Relaxed surfaces of Sc5Mg4In3S16 (P1)

Miller indices refer to the conventional cell with roughly a = 7.6 Å, b = 7.6 Å, c = 10.7 Å, alpha = 90.0°, beta = 90.0°, gamma = 90.0°. A slab's termination, or an adsorbate's site, needn't be the most stable one. Unless it was free, the lattice is the bulk crystal's, which may come from another functional.

A (001) slab (3 In, 4 Mg, 16 S and 5 Sc atoms), relaxed in r2SCAN+rVV10 with the first 14 atoms held:
28
Lattice="7.5374 0 0 0.0032 7.5487 0 0 0 24.2407" pbc="T T F"
In 1.849 5.643 10.05
Mg 5.663 0.005 11.344
S 3.885 1.91 11.326
S 7.386 1.906 11.322
Sc 5.664 3.799 11.346
S 3.866 5.671 11.496
S 7.405 5.671 11.502
In 1.851 1.931 12.707
S 5.638 7.423 13.943
S 5.63 3.923 13.963
Sc 3.757 5.695 14.07
Mg 7.525 5.697 14.073
S 1.882 7.463 14.146
S 1.875 3.93 14.154
S 2.436 7.3 8.32
S 1.94 3.591 8.506
Mg 4.551 5.991 8.567
S 5.866 0.39 8.656
S 5.526 3.784 8.724
Sc 3.775 1.891 8.893
Mg 7.512 2.218 8.915
In 5.581 1.85 15.558
S 3.604 5.688 16.547
Sc 1.834 3.87 16.618
Sc 1.835 7.509 16.614
S 0.161 5.689 16.686
S 0.157 1.912 16.824
S 3.545 1.911 16.936
